Relaxed structures from a DFT study of the reaction O-H* + TiCl4 → O-TiCl3* + HCl (first ligand exchange) on hydroxylated β-Ga2O3(010), with 5.8 terminal OH and 5.8 bridging OH per nm²

They can include metastable forms and reference structures, such as a clean host or a free molecule. Learned potentials proposed many of the starting structures, and made any amorphous part.

A slab (Cl3Ga48H31O88Ti), relaxed in r2SCAN+rVV10 with the first 64 atoms held:
171
Lattice="11.595 0 0 -2.9132 11.8541 0 0 0 30" pbc="T T F"
H 0.086 2.013 6
H 5.876 2.017 6.003
H 3.481 5.823 6.08
H 9.279 5.826 6.08
H 0.776 6.104 6.14
H 6.575 6.106 6.142
H 3.143 9.469 6.338
H 8.938 9.467 6.337
O 2.661 6.245 6.365
O 8.458 6.245 6.366
O -0.102 5.953 6.536
O 5.697 5.956 6.537
O 2.764 10.25 6.752
O 8.56 10.249 6.75
O -0.211 1.915 6.909
O 5.583 1.913 6.912
H -0.789 7.461 7.335
H 5.008 7.463 7.335
H 4.661 0.448 7.402
H 10.461 0.448 7.402
H -1.98 11.414 7.382
H 3.818 11.414 7.382
H 4.384 3.201 7.571
H 10.173 3.206 7.567
Ga 0.117 4.928 8.009
Ga 5.914 4.929 8.009
Ga 2.827 6.977 7.999
Ga 8.624 6.977 8
O 1.466 0.061 8.066
O 7.263 0.061 8.067
O -1.32 7.886 8.054
O 4.477 7.888 8.054
O 1.3 11.826 8.139
O 7.098 11.827 8.137
O 1.547 3.789 8.156
O 7.344 3.789 8.156
O 4.306 3.982 8.152
O 10.102 3.982 8.155
O 1.374 8.075 8.207
O 7.172 8.075 8.207
Ga 1.709 9.922 8.244
Ga 7.506 9.922 8.243
Ga 1.116 1.959 8.26
Ga 6.912 1.959 8.261
Ga 2.921 4.041 9.534
Ga 8.717 4.042 9.535
Ga 4.236 1.048 9.645
Ga 10.034 1.049 9.644
O 2.686 2.036 9.598
O 8.483 2.036 9.598
O 0.06 5.902 9.586
O 5.857 5.903 9.587
O 2.857 5.961 9.554
O 8.654 5.961 9.555
Ga -0.029 7.827 9.558
Ga 5.768 7.827 9.558
O 0.17 9.835 9.603
O 5.967 9.835 9.604
Ga -1.381 10.825 9.586
Ga 4.416 10.825 9.586
O 2.834 9.941 9.747
O 8.632 9.941 9.747
O 0.026 1.931 9.768
O 5.823 1.93 9.769
O 4.153 3.984 11.049
O -1.29 7.884 11.038
O 4.506 7.878 11.044
O 1.54 3.849 11.131
O 7.339 3.85 11.135
O 9.943 3.979 11.055
Ga -0.041 4.84 11.072
Ga 5.766 4.846 11.083
Ga 2.894 7.009 11.06
Ga 8.7 7.004 11.07
O 1.329 8.017 11.136
O 7.129 8.011 11.139
O 10.072 0.047 11.188
O 4.277 0.052 11.19
Ga 1.325 1.87 11.222
Ga 7.126 1.872 11.218
Ga 1.546 9.996 11.212
Ga 7.35 9.992 11.213
O -1.403 11.817 11.155
O 4.396 11.813 11.157
Ga 2.977 4.046 12.552
Ga 8.782 4.044 12.584
O 0.04 5.9 12.575
O 5.843 5.892 12.602
O 2.814 5.966 12.575
O 8.617 5.965 12.585
Ga -0.123 7.824 12.565
Ga 5.679 7.807 12.56
O 0.094 9.818 12.641
Ga 4.351 1.07 12.732
Ga 10.15 1.064 12.733
O 0.17 1.921 12.745
O 5.969 1.926 12.745
O 2.775 2.066 12.664
O 8.57 2.053 12.651
O 5.893 9.787 12.652
O 2.708 9.937 12.745
O 8.508 9.942 12.744
Ga -1.478 10.821 12.716
Ga 4.325 10.802 12.706
O 4.27 4.022 14.011
O 10.055 3.998 14.035
O 4.4 7.835 14.04
O -1.411 7.88 14.008
Ga 0.041 4.885 14.096
Ga 5.875 4.868 14.131
Ga 2.788 6.996 14.09
Ga 8.622 6.96 14.126
O 1.236 7.968 14.137
O 10.065 0.023 14.247
Ga 7.23 1.88 14.234
O 1.609 3.902 14.164
O 7.434 3.91 14.168
O 7.057 7.944 14.163
Ga 1.436 9.976 14.226
Ga 7.254 9.965 14.236
O 4.279 0.055 14.267
Ga 1.403 1.898 14.27
O -1.424 11.835 14.267
O 4.368 11.806 14.257
Ga 3.151 4.023 15.483
Ga 5.576 7.847 15.496
Ga -0.306 7.866 15.53
O 5.834 2.039 15.623
O 8.589 2.127 15.602
Ga 8.955 3.987 15.591
O 2.767 5.901 15.598
O 8.675 5.901 15.643
O 0.09 5.97 15.591
O 0.053 9.711 15.584
O 5.832 9.681 15.604
O 0.034 1.955 15.658
O 2.808 2.194 15.655
O 5.83 5.905 15.674
O 2.746 9.855 15.727
O 8.548 9.896 15.731
Ga 10.02 1.008 15.822
Ga 4.245 1.059 15.827
Ga -1.399 10.81 15.819
Ga 4.382 10.792 15.811
H -0.084 2.762 16.204
H -0.365 5.481 16.32
H 3.221 6.368 16.331
H 9.154 6.41 16.36
H 6.262 2.296 16.455
H 2.211 10.23 16.46
H 8.013 10.268 16.473
O 10.389 4.024 16.833
O 4.454 7.354 17.037
O -1.325 7.517 17.026
O 4.233 4.289 17.067
O 4.477 0.052 17.305
O 7.319 11.82 17.277
O -1.206 11.57 17.432
O 4.512 11.584 17.416
Ti 5.668 5.701 17.54
H -1.727 8.262 17.48
H 0.886 0.123 17.737
H 4.31 7.988 17.75
H 0.689 11.749 17.705
H 6.459 11.686 17.709
Cl 7.25 3.996 17.772
H 10.112 4.047 17.754
H 3.643 11.834 17.76
H 3.907 3.856 17.865
Cl 7.189 7.364 18.025
Cl 4.72 5.653 19.598

A slab (Cl3Ga48H31O88Ti), relaxed in r2SCAN+rVV10 with the first 64 atoms held:
171
Lattice="11.595 0 0 -2.9132 11.8541 0 0 0 30" pbc="T T F"
H 0.086 2.013 6
H 5.876 2.017 6.003
H 3.481 5.823 6.08
H 9.279 5.826 6.08
H 0.776 6.104 6.14
H 6.575 6.106 6.142
H 3.143 9.469 6.338
H 8.938 9.467 6.337
O 2.661 6.245 6.365
O 8.458 6.245 6.366
O -0.102 5.953 6.536
O 5.697 5.956 6.537
O 2.764 10.25 6.752
O 8.56 10.249 6.75
O -0.211 1.915 6.909
O 5.583 1.913 6.912
H -0.789 7.461 7.335
H 5.008 7.463 7.335
H 4.661 0.448 7.402
H 10.461 0.448 7.402
H -1.98 11.414 7.382
H 3.818 11.414 7.382
H 4.384 3.201 7.571
H 10.173 3.206 7.567
Ga 0.117 4.928 8.009
Ga 5.914 4.929 8.009
Ga 2.827 6.977 7.999
Ga 8.624 6.977 8
O 1.466 0.061 8.066
O 7.263 0.061 8.067
O -1.32 7.886 8.054
O 4.477 7.888 8.054
O 1.3 11.826 8.139
O 7.098 11.827 8.137
O 1.547 3.789 8.156
O 7.344 3.789 8.156
O 4.306 3.982 8.152
O 10.102 3.982 8.155
O 1.374 8.075 8.207
O 7.172 8.075 8.207
Ga 1.709 9.922 8.244
Ga 7.506 9.922 8.243
Ga 1.116 1.959 8.26
Ga 6.912 1.959 8.261
Ga 2.921 4.041 9.534
Ga 8.717 4.042 9.535
Ga 4.236 1.048 9.645
Ga 10.034 1.049 9.644
O 2.686 2.036 9.598
O 8.483 2.036 9.598
O 0.06 5.902 9.586
O 5.857 5.903 9.587
O 2.857 5.961 9.554
O 8.654 5.961 9.555
Ga -0.029 7.827 9.558
Ga 5.768 7.827 9.558
O 0.17 9.835 9.603
O 5.967 9.835 9.604
Ga -1.381 10.825 9.586
Ga 4.416 10.825 9.586
O 2.834 9.941 9.747
O 8.632 9.941 9.747
O 0.026 1.931 9.768
O 5.823 1.93 9.769
O -1.293 7.877 11.039
O 4.511 7.881 11.048
O 1.542 3.849 11.132
O 7.34 3.85 11.138
O 4.149 3.979 11.051
O 9.947 3.981 11.055
Ga -0.033 4.839 11.07
Ga 5.76 4.845 11.078
Ga 2.905 7.004 11.068
Ga 8.692 7 11.075
O 1.331 8.011 11.133
O 7.126 8.009 11.139
O 4.274 0.047 11.185
O 10.074 0.049 11.188
Ga 1.327 1.873 11.219
Ga 7.128 1.873 11.219
Ga 1.548 9.992 11.207
Ga 7.343 9.987 11.209
O -1.406 11.817 11.153
O 4.395 11.818 11.152
O 2.772 2.053 12.645
Ga 2.986 4.05 12.572
Ga 8.783 4.052 12.571
O 0.046 5.888 12.581
O 5.839 5.891 12.59
O 2.822 5.97 12.588
O 8.616 5.968 12.603
Ga -0.118 7.808 12.551
Ga 5.671 7.811 12.59
O 0.088 9.801 12.645
O 5.893 9.805 12.64
Ga 4.352 1.067 12.722
Ga 10.151 1.061 12.733
O 8.576 2.061 12.659
O 2.704 9.944 12.734
O 8.499 9.937 12.737
Ga -1.486 10.806 12.7
Ga 4.32 10.807 12.702
O 0.168 1.931 12.754
O 5.971 1.92 12.75
O 4.282 3.969 14.012
O 10.063 4.014 14.049
O -1.407 7.848 14.012
O 4.396 7.883 14.044
Ga 0.077 4.859 14.095
Ga 5.852 4.879 14.119
Ga 2.816 6.993 14.119
Ga 8.585 6.995 14.136
O 1.242 7.966 14.134
O 4.269 0.043 14.246
Ga 1.444 1.888 14.235
Ga 7.227 1.875 14.24
O 1.64 3.896 14.157
O 7.419 3.898 14.168
O 7.022 7.947 14.158
Ga 1.434 9.976 14.214
Ga 7.217 9.966 14.219
O 4.398 11.811 14.249
O 10.1 0.042 14.266
O -1.416 11.809 14.252
Ga 3.191 4.018 15.544
Ga 8.896 4.005 15.518
Ga -0.268 7.84 15.474
O 2.824 2.156 15.618
O 8.641 2.161 15.62
O 2.813 5.917 15.618
O 5.843 5.941 15.624
O 0.126 5.967 15.588
Ga 5.497 7.853 15.599
O 0.043 9.679 15.629
O 5.854 9.718 15.598
O 8.596 9.788 15.628
O 5.914 1.949 15.734
O 0.116 1.999 15.723
O 8.668 5.958 15.675
O 2.726 9.909 15.69
Ga 4.262 1.037 15.813
Ga 10.081 1.04 15.827
Ga -1.419 10.784 15.799
Ga 4.383 10.779 15.805
H 5.356 5.445 16.343
H -0.313 5.499 16.331
H 3.303 6.428 16.329
H 6.469 1.614 16.472
H 0.669 1.709 16.474
H 8.101 9.755 16.463
H 2.19 10.197 16.456
O 4.207 7.705 16.934
O 4.235 4.335 17.027
O 10.064 4.5 17.019
O -1.316 7.563 17.078
O 4.365 0.017 17.302
O -1.443 11.746 17.325
O 4.396 11.842 17.276
O 10.235 0.136 17.373
H 4.691 3.588 17.422
Ti 8.843 6.164 17.539
H 10.201 3.88 17.745
H -2.33 11.719 17.722
H 0.576 11.801 17.713
H 4.594 7.474 17.784
H 3.598 11.704 17.805
H 6.444 11.842 17.757
Cl 7.28 7.829 17.85
H -0.993 8.007 17.871
Cl 7.333 4.435 17.957
Cl 9.8 6.128 19.595

A slab (Cl3Ga48H31O88Ti), relaxed in r2SCAN+rVV10 with the first 64 atoms held:
171
Lattice="11.595 0 0 -2.9132 11.8541 0 0 0 30" pbc="T T F"
H 0.086 2.013 6
H 5.876 2.017 6.003
H 3.481 5.823 6.08
H 9.279 5.826 6.08
H 0.776 6.104 6.14
H 6.575 6.106 6.142
H 3.143 9.469 6.338
H 8.938 9.467 6.337
O 2.661 6.245 6.365
O 8.458 6.245 6.366
O -0.102 5.953 6.536
O 5.697 5.956 6.537
O 2.764 10.25 6.752
O 8.56 10.249 6.75
O -0.211 1.915 6.909
O 5.583 1.913 6.912
H -0.789 7.461 7.335
H 5.008 7.463 7.335
H 4.661 0.448 7.402
H 10.461 0.448 7.402
H -1.98 11.414 7.382
H 3.818 11.414 7.382
H 4.384 3.201 7.571
H 10.173 3.206 7.567
Ga 0.117 4.928 8.009
Ga 5.914 4.929 8.009
Ga 2.827 6.977 7.999
Ga 8.624 6.977 8
O 1.466 0.061 8.066
O 7.263 0.061 8.067
O -1.32 7.886 8.054
O 4.477 7.888 8.054
O 1.3 11.826 8.139
O 7.098 11.827 8.137
O 1.547 3.789 8.156
O 7.344 3.789 8.156
O 4.306 3.982 8.152
O 10.102 3.982 8.155
O 1.374 8.075 8.207
O 7.172 8.075 8.207
Ga 1.709 9.922 8.244
Ga 7.506 9.922 8.243
Ga 1.116 1.959 8.26
Ga 6.912 1.959 8.261
Ga 2.921 4.041 9.534
Ga 8.717 4.042 9.535
Ga 4.236 1.048 9.645
Ga 10.034 1.049 9.644
O 2.686 2.036 9.598
O 8.483 2.036 9.598
O 0.06 5.902 9.586
O 5.857 5.903 9.587
O 2.857 5.961 9.554
O 8.654 5.961 9.555
Ga -0.029 7.827 9.558
Ga 5.768 7.827 9.558
O 0.17 9.835 9.603
O 5.967 9.835 9.604
Ga -1.381 10.825 9.586
Ga 4.416 10.825 9.586
O 2.834 9.941 9.747
O 8.632 9.941 9.747
O 0.026 1.931 9.768
O 5.823 1.93 9.769
O 4.149 3.977 11.047
O -1.292 7.876 11.04
O 4.51 7.881 11.047
O 1.541 3.849 11.128
O 7.341 3.847 11.137
O 9.947 3.98 11.054
Ga -0.034 4.839 11.068
Ga 5.762 4.837 11.068
Ga 2.904 7.003 11.073
Ga 8.692 7 11.077
O 1.334 8.013 11.136
O 7.126 8.009 11.138
O 4.275 0.049 11.188
O 10.074 0.049 11.188
Ga 1.329 1.869 11.215
Ga 7.127 1.868 11.223
Ga 1.553 9.996 11.214
Ga 7.342 9.988 11.207
O -1.405 11.814 11.154
O 4.398 11.814 11.158
Ga -0.111 7.813 12.55
O 2.77 2.054 12.644
Ga 2.979 4.048 12.559
Ga 8.784 4.045 12.568
O 0.049 5.894 12.575
O 5.842 5.892 12.572
O 2.821 5.969 12.595
O 8.618 5.963 12.603
Ga 5.671 7.813 12.584
O 0.095 9.797 12.65
O 5.889 9.805 12.643
Ga 4.355 1.071 12.73
Ga 10.148 1.057 12.736
O 0.162 1.933 12.744
O 8.577 2.061 12.665
O 2.708 9.949 12.746
O 8.501 9.934 12.733
Ga -1.481 10.798 12.699
Ga 4.322 10.818 12.72
O 5.979 1.915 12.751
O 4.279 3.982 13.998
O 10.071 4.018 14.04
O -1.397 7.84 14.013
O 4.402 7.855 14.049
O 1.637 3.903 14.143
Ga 0.079 4.869 14.088
Ga 5.858 4.876 14.088
Ga 2.82 6.97 14.141
Ga 8.595 6.989 14.138
O 7.031 7.941 14.146
Ga 1.417 1.883 14.226
O 7.422 3.897 14.177
O 1.259 7.961 14.152
Ga 1.45 9.983 14.234
Ga 7.224 9.965 14.215
O -1.427 11.806 14.247
O 10.091 0.04 14.268
O 4.261 0.05 14.255
Ga 7.228 1.871 14.268
O 4.386 11.816 14.276
Ga 3.181 3.993 15.51
Ga 8.92 4.005 15.512
Ga -0.257 7.845 15.475
O 2.764 2.15 15.615
O 8.641 2.17 15.631
O 5.885 5.94 15.594
O 0.141 5.966 15.59
Ga 5.523 7.852 15.585
O 0.044 9.683 15.624
O 5.863 9.706 15.582
O 8.602 9.778 15.623
O 0.087 2.008 15.709
O 5.848 1.958 15.656
O 2.843 5.885 15.658
O 8.687 5.954 15.681
O 2.728 9.938 15.716
Ga 4.219 1.048 15.823
Ga 10.063 1.027 15.842
Ga -1.42 10.786 15.797
Ga 4.401 10.779 15.84
H 5.864 2.702 16.283
H 5.477 5.445 16.343
H -0.296 5.498 16.333
H 3.364 6.4 16.352
H 0.648 1.734 16.458
H 8.105 9.763 16.457
H 2.202 10.267 16.477
O 4.455 4.02 16.874
O 4.24 7.64 16.92
O 10.066 4.497 17.029
O -1.295 7.565 17.08
O 4.365 0.024 17.298
O -1.439 11.732 17.331
O 10.28 0.127 17.38
O 4.607 11.589 17.425
Ti 8.865 6.172 17.546
H 6.717 0.171 17.729
H -2.339 11.728 17.702
H 0.585 11.784 17.72
H 6.486 11.788 17.748
H 10.195 3.872 17.752
H 4.172 3.994 17.791
H 4.597 7.676 17.811
Cl 7.309 7.845 17.852
H -0.996 8.046 17.861
Cl 7.334 4.473 18.005
Cl 9.834 6.131 19.598

A slab (Cl3Ga48H31O88Ti), relaxed in r2SCAN+rVV10 with the first 64 atoms held:
171
Lattice="11.595 0 0 -2.9132 11.8541 0 0 0 30" pbc="T T F"
H 0.086 2.013 6
H 5.876 2.017 6.003
H 3.481 5.823 6.08
H 9.279 5.826 6.08
H 0.776 6.104 6.14
H 6.575 6.106 6.142
H 3.143 9.469 6.338
H 8.938 9.467 6.337
O 2.661 6.245 6.366
O 8.458 6.245 6.366
O -0.102 5.953 6.536
O 5.697 5.956 6.538
O 8.56 10.249 6.75
O 2.764 10.25 6.752
O -0.211 1.915 6.909
O 5.583 1.913 6.912
H -0.789 7.461 7.334
H 5.008 7.463 7.335
H 4.661 0.448 7.402
H 10.461 0.448 7.402
H -1.98 11.414 7.382
H 3.818 11.414 7.382
H 4.384 3.201 7.571
H 10.173 3.206 7.567
Ga 0.117 4.928 8.009
Ga 5.914 4.929 8.009
Ga 2.827 6.977 7.999
Ga 8.624 6.977 8
O 1.466 0.061 8.066
O 7.262 0.062 8.067
O -1.32 7.886 8.054
O 4.476 7.888 8.054
O 1.3 11.826 8.138
O 7.098 11.827 8.137
O 1.547 3.789 8.156
O 7.344 3.789 8.156
O 4.306 3.982 8.152
O 10.102 3.982 8.155
O 1.374 8.075 8.206
O 7.172 8.075 8.206
Ga 1.709 9.922 8.244
Ga 7.506 9.922 8.244
Ga 1.116 1.959 8.26
Ga 6.912 1.959 8.261
Ga 2.921 4.041 9.534
Ga 8.717 4.042 9.535
Ga 4.236 1.048 9.644
Ga 10.034 1.049 9.644
O 2.686 2.036 9.598
O 8.483 2.036 9.598
O 0.06 5.902 9.586
O 5.857 5.903 9.587
O 2.857 5.961 9.554
O 8.654 5.961 9.554
Ga -0.03 7.827 9.558
Ga 5.768 7.827 9.558
O 0.17 9.834 9.603
O 5.967 9.835 9.604
Ga -1.381 10.825 9.586
Ga 4.416 10.825 9.586
O 2.834 9.941 9.747
O 8.632 9.941 9.747
O 0.026 1.931 9.768
O 5.823 1.93 9.769
O -1.288 7.878 11.04
O 4.511 7.879 11.037
O 1.539 3.849 11.134
O 4.15 3.974 11.052
O 9.937 3.979 11.074
Ga -0.041 4.841 11.08
Ga 5.761 4.84 11.084
Ga 2.902 7.009 11.056
Ga 8.701 6.996 11.072
O 1.331 8.012 11.137
O 7.132 8.009 11.131
O -1.404 11.826 11.146
O 4.394 11.829 11.146
O 4.272 0.052 11.186
O 10.068 0.056 11.192
Ga 1.32 1.88 11.221
Ga 7.122 1.882 11.226
O 7.339 3.846 11.152
Ga 1.542 9.995 11.207
Ga 7.342 9.996 11.202
Ga 2.985 4.041 12.574
Ga 8.783 4.047 12.62
O 0.021 5.885 12.597
O 5.844 5.88 12.602
O 2.81 5.952 12.558
O 8.614 5.967 12.597
Ga -0.114 7.819 12.564
Ga 5.689 7.802 12.555
O 0.1 9.824 12.634
O 5.894 9.807 12.63
Ga 4.339 1.058 12.727
Ga 10.147 1.073 12.736
O 0.165 1.934 12.747
O 2.77 2.057 12.662
O 8.558 2.058 12.701
O 8.511 9.944 12.722
O 2.704 9.962 12.727
Ga -1.475 10.818 12.691
Ga 4.323 10.808 12.684
O 5.948 1.932 12.755
O 4.276 4.001 14.032
O -1.397 7.919 13.998
O 4.373 7.874 13.978
O 10.003 3.993 14.111
Ga 0.017 4.856 14.118
Ga 2.792 6.975 14.07
Ga 8.618 7.025 14.101
O 1.251 7.971 14.128
O 7.024 7.95 14.117
O 1.61 3.905 14.177
O 7.417 3.883 14.233
Ga 5.866 4.885 14.15
Ga 1.458 9.968 14.231
Ga 7.249 9.95 14.198
O -1.429 11.834 14.249
O 4.392 11.83 14.225
O 4.311 0.047 14.278
O 10.083 0.029 14.255
Ga 1.424 1.913 14.266
Ga 7.174 1.899 14.256
Ga -0.288 7.856 15.521
Ga 5.461 7.867 15.494
O 2.844 2.169 15.619
Ga 3.168 4.031 15.554
O 2.785 5.93 15.588
O 0.094 5.98 15.587
O 5.816 6.002 15.642
O 8.721 6.032 15.639
O 0.086 9.702 15.577
O 5.892 9.693 15.594
O 2.835 9.888 15.638
O 0.057 2.004 15.657
Ga 8.898 4.095 15.706
O 8.574 9.804 15.664
Ga -1.405 10.736 15.731
Ga 4.446 10.79 15.748
Ga 10.111 0.989 15.829
Ga 4.337 1.124 15.772
O 8.575 2.061 15.802
O 5.998 1.903 15.851
H -0.145 2.849 16.146
H 2.886 9.125 16.244
H -0.33 5.491 16.336
H 3.242 6.412 16.318
H 5.334 5.498 16.363
H 9.182 6.546 16.36
H 8.052 10.188 16.412
O 10.465 4.039 16.798
O 4.147 7.853 16.853
O 4.199 4.408 17.03
O -1.283 7.585 17.054
O 7.544 11.676 17.173
O 4.458 11.828 17.237
O 4.04 0.099 17.329
Ti 7.259 1.709 17.402
O -1.251 11.433 17.406
Cl 7.399 4.222 17.503
H 0.088 11.812 17.508
H 4.562 3.691 17.563
H -1.535 8.366 17.553
H 0.878 0.087 17.657
H 10.242 3.86 17.72
H 4.449 7.788 17.763
H 9.914 0.016 17.951
H 4.473 0.528 18.101
Cl 9.024 1.846 18.944
Cl 5.582 1.96 19.009

A slab (Cl3Ga48H31O88Ti), relaxed in r2SCAN+rVV10 with the first 64 atoms held:
171
Lattice="11.595 0 0 -2.9132 11.8541 0 0 0 30" pbc="T T F"
H 0.086 2.013 6
H 5.876 2.017 6.003
H 3.481 5.823 6.08
H 9.279 5.826 6.08
H 0.776 6.104 6.14
H 6.575 6.106 6.142
H 3.143 9.469 6.338
H 8.938 9.467 6.337
O 2.661 6.245 6.366
O 8.458 6.245 6.366
O -0.102 5.953 6.536
O 5.697 5.956 6.538
O 8.56 10.249 6.75
O 2.764 10.25 6.752
O -0.211 1.915 6.909
O 5.583 1.913 6.912
H -0.789 7.461 7.334
H 5.008 7.463 7.335
H 4.661 0.448 7.402
H 10.461 0.448 7.402
H -1.98 11.414 7.382
H 3.818 11.414 7.382
H 4.384 3.201 7.571
H 10.173 3.206 7.567
Ga 0.117 4.928 8.009
Ga 5.914 4.929 8.009
Ga 2.827 6.977 7.999
Ga 8.624 6.977 8
O 1.466 0.061 8.066
O 7.262 0.062 8.067
O -1.32 7.886 8.054
O 4.476 7.888 8.054
O 1.3 11.826 8.138
O 7.098 11.827 8.137
O 1.547 3.789 8.156
O 7.344 3.789 8.156
O 4.306 3.982 8.152
O 10.102 3.982 8.155
O 1.374 8.075 8.206
O 7.172 8.075 8.206
Ga 1.709 9.922 8.244
Ga 7.506 9.922 8.244
Ga 1.116 1.959 8.26
Ga 6.912 1.959 8.261
Ga 2.921 4.041 9.534
Ga 8.717 4.042 9.535
Ga 4.236 1.048 9.644
Ga 10.034 1.049 9.644
O 2.686 2.036 9.598
O 8.483 2.036 9.598
O 0.06 5.902 9.586
O 5.857 5.903 9.587
O 2.857 5.961 9.554
O 8.654 5.961 9.554
Ga -0.03 7.827 9.558
Ga 5.768 7.827 9.558
O 0.17 9.834 9.603
O 5.967 9.835 9.604
Ga -1.381 10.825 9.586
Ga 4.416 10.825 9.586
O 2.834 9.941 9.747
O 8.632 9.941 9.747
O 0.026 1.931 9.768
O 5.823 1.93 9.769
O 9.946 3.982 11.05
O -1.289 7.886 11.041
O 4.507 7.88 11.04
O 1.542 3.846 11.136
O 7.336 3.849 11.131
O 4.151 3.979 11.05
Ga -0.035 4.841 11.075
Ga 5.761 4.846 11.083
Ga 2.896 7.01 11.06
Ga 8.702 7.006 11.071
O 1.33 8.02 11.139
O 7.128 8.01 11.139
O 10.074 0.041 11.179
O 4.269 0.051 11.191
Ga 1.332 1.872 11.221
Ga 7.124 1.869 11.215
Ga 1.547 9.996 11.213
Ga 7.347 9.986 11.21
O -1.407 11.817 11.155
O 4.4 11.812 11.159
O 8.57 2.06 12.646
Ga 2.99 4.042 12.571
Ga 8.774 4.055 12.565
O 0.047 5.907 12.575
O 5.847 5.893 12.598
O 2.809 5.959 12.568
O 8.619 5.972 12.59
Ga -0.127 7.826 12.572
Ga 5.678 7.805 12.561
Ga 4.348 1.048 12.747
Ga 10.152 1.075 12.702
O 0.174 1.924 12.748
O 5.964 1.913 12.742
O 2.78 2.056 12.662
O 0.091 9.811 12.653
O 5.893 9.791 12.656
O 8.511 9.927 12.74
O 2.7 9.96 12.74
Ga -1.479 10.814 12.71
Ga 4.322 10.807 12.715
O 4.272 4.024 14.019
O 10.082 4.005 13.999
O 4.39 7.841 14.006
O -1.421 7.861 14.022
Ga 0.072 4.896 14.097
Ga 5.865 4.893 14.144
Ga 2.79 6.972 14.09
Ga 8.602 6.952 14.143
O 10.084 0.015 14.21
Ga 7.209 1.907 14.227
O 1.618 3.898 14.177
O 7.439 3.936 14.153
O 7.044 7.937 14.178
O 1.238 7.959 14.152
Ga 7.257 9.942 14.222
O 4.297 0.037 14.296
Ga 1.427 1.905 14.261
Ga 1.446 9.962 14.25
O -1.426 11.836 14.255
O 4.394 11.823 14.27
Ga 8.999 4.002 15.528
Ga 5.478 7.846 15.522
Ga -0.322 7.863 15.543
O 5.848 2.078 15.621
O 2.812 2.165 15.624
O 8.588 2.162 15.579
Ga 3.193 4.007 15.553
O 2.795 5.906 15.607
O 0.075 5.973 15.603
O 0.06 9.699 15.605
O 5.896 9.69 15.624
O 2.848 9.839 15.613
Ga 10.03 1.038 15.721
O 0.063 1.92 15.718
O 8.635 5.889 15.685
O 5.844 5.958 15.684
O 8.581 9.932 15.721
Ga 4.269 1.071 15.838
Ga -1.357 10.843 15.817
Ga 4.441 10.785 15.798
H -0.114 2.763 16.205
H 2.889 9.082 16.226
H -0.344 5.48 16.349
H 3.242 6.388 16.342
H 5.328 5.454 16.382
H 9.138 6.388 16.39
H 6.296 2.201 16.486
H 8.038 10.11 16.506
O 10.374 4.022 16.806
O 4.165 7.82 16.873
O 4.252 4.357 17.029
O -1.379 7.536 17.023
O 9.716 0.079 17.233
O 4.575 0.327 17.443
O -1.128 11.614 17.417
O 4.216 11.666 17.392
H 1.237 0.538 17.564
H 4.555 3.628 17.579
H -1.612 8.281 17.583
H 3.242 11.812 17.587
H 10.164 3.728 17.706
H 4.456 7.851 17.789
H 0.838 11.815 17.802
Ti 8.615 0.694 18.476
Cl 7.138 2.539 18.458
Cl 10.2 2.103 19.378
Cl 5.546 11.103 20.136
